Relaxed crystal structures

Ba4AlSi3 (Pmm2), relaxed in revTPSS:
{"group": "Pmm2", "cell": {"a": 4.204, "b": 4.991, "c": 12.421}, "sites": [["Ba", "1a", 0, 0, 0], ["Ba", "1b", 0, 0.5, 0.4831], ["Ba", "1c", 0.5, 0, 0.2683], ["Ba", "1d", 0.5, 0.5, 0.7765], ["Al", "1a", 0, 0, 0.6811], ["Si", "1b", 0, 0.5, 0.1893], ["Si", "1c", 0.5, 0, 0.5672], ["Si", "1d", 0.5, 0.5, 0.078]]}
